Relaxed crystal structures

CdCo2O4 (Fd-3m), relaxed in r2SCAN+U:
{"group": "Fd-3m", "origin": 2, "cell": {"a": 8.354}, "sites": [["Cd", "8a", 0.125, 0.125, 0.125], ["Co", "16d", 0.5, 0.5, 0.5], ["O", "32e", 0.2707, 0.2707, 0.2707]]}
